Relaxed point defects in Mo2Si (I4/mcm)

Each is one defect in a periodic cell, named by the atoms that it adds and removes. Nearby atoms may have rearranged, and its site needn't be the most stable one. Unless it was free, the lattice is the bulk crystal's, which may come from another functional.

One interstitial O atom (Mo64OSi32), relaxed in r2SCAN with the lattice free:
97
Lattice="-11.8904 0 -0.0001 5.9451 -5.9451 -9.8619 -0.0002 -23.7806 -19.7239" pbc="T T T"
Mo -4.999 -27.684 -27.127
Mo 0.944 -27.703 -27.135
Si -2.973 -26.751 -25.891
Si 2.963 -26.757 -25.891
Mo -5.011 -25.813 -24.663
Mo 0.928 -25.821 -24.673
Mo -2.048 -24.711 -24.659
Mo 3.89 -24.726 -24.655
Si -5.96 -23.783 -23.429
Si -0.014 -23.78 -23.43
Mo -3.923 -24.704 -22.204
Mo 2.035 -24.714 -22.235
Mo 3.897 -22.852 -22.201
Mo -2.055 -22.837 -22.204
Mo -5.018 -21.742 -22.187
Mo 0.934 -21.75 -22.196
Si -5.954 -23.777 -20.968
Si -0.025 -23.763 -20.976
Si -2.982 -20.805 -20.968
Si 2.972 -20.812 -20.968
Mo -9.852 -22.856 -19.743
Mo -3.905 -22.854 -19.732
Mo -6.9 -21.758 -19.725
Mo -0.957 -21.739 -19.732
Mo -5.001 -19.86 -19.725
Mo 0.947 -19.879 -19.732
Mo -2.049 -18.761 -19.743
Mo 3.895 -18.764 -19.732
Si -8.923 -20.809 -18.499
Si -2.978 -20.809 -18.499
Si -0.005 -17.888 -18.499
Si -5.95 -17.836 -18.499
Mo -6.9 -19.86 -17.273
Mo -0.957 -19.879 -17.266
Mo -3.905 -18.764 -17.265
Mo 2.038 -18.762 -17.255
Mo 3.893 -16.907 -17.255
Mo -5.02 -15.816 -17.266
Mo -2.097 -16.955 -17.237
Mo 1.085 -15.954 -17.234
Si -0.025 -17.855 -16.021
Si -5.954 -17.841 -16.029
Si -2.996 -14.883 -16.022
Si 2.987 -14.844 -16.021
Mo -9.855 -16.904 -14.761
Mo -3.923 -16.914 -14.794
Mo -6.891 -15.803 -14.801
Mo -0.935 -15.794 -14.79
Mo -5.009 -13.924 -14.801
Mo 0.925 -13.934 -14.79
Mo -2.045 -12.824 -14.762
Mo 3.912 -12.814 -14.793
Si -8.921 -14.855 -13.567
Si -2.979 -14.873 -13.568
Si -5.941 -11.893 -13.568
Si 0.004 -11.889 -13.568
Mo 3.9 -10.959 -12.374
Mo -6.89 -13.923 -12.335
Mo -0.938 -13.931 -12.325
Mo -3.9 -12.836 -12.342
Mo 2.038 -12.821 -12.339
Mo -2.033 -10.969 -12.342
Mo 0.936 -9.858 -12.335
Mo -5.02 -9.849 -12.346
Si -5.93 -11.91 -11.114
Si -0.002 -11.896 -11.106
Si -2.959 -8.938 -11.114
Si 2.949 -8.899 -11.114
Mo -9.848 -10.962 -9.881
Mo -3.859 -11.01 -9.899
Mo -7.04 -10.008 -9.901
Mo -0.935 -9.871 -9.87
Mo 0.925 -7.967 -9.87
Mo -4.862 -7.829 -9.901
Mo -2.053 -6.875 -9.881
Mo 3.849 -6.827 -9.899
Si -8.975 -8.919 -8.637
O -5.949 -8.921 -8.637
Si -2.925 -8.919 -8.637
Si -5.95 -5.893 -8.637
Si -0.005 -5.946 -8.637
Mo -0.935 -7.967 -7.404
Mo -7.038 -7.83 -7.374
Mo -9.848 -6.875 -7.393
Mo -3.859 -6.827 -7.375
Mo -7.994 -5.021 -7.393
Mo -2.05 -5.019 -7.403
Si -5.931 -5.928 -6.16
Si -0.002 -5.942 -6.167
Mo -9.852 -5.016 -4.935
Mo -3.9 -5.001 -4.932
Mo -6.89 -3.914 -4.939
Mo -0.938 -3.906 -4.949
Si -8.921 -2.983 -3.706
Si -2.979 -2.965 -3.706
Mo -6.891 -2.034 -2.473
Mo -0.935 -2.043 -2.484
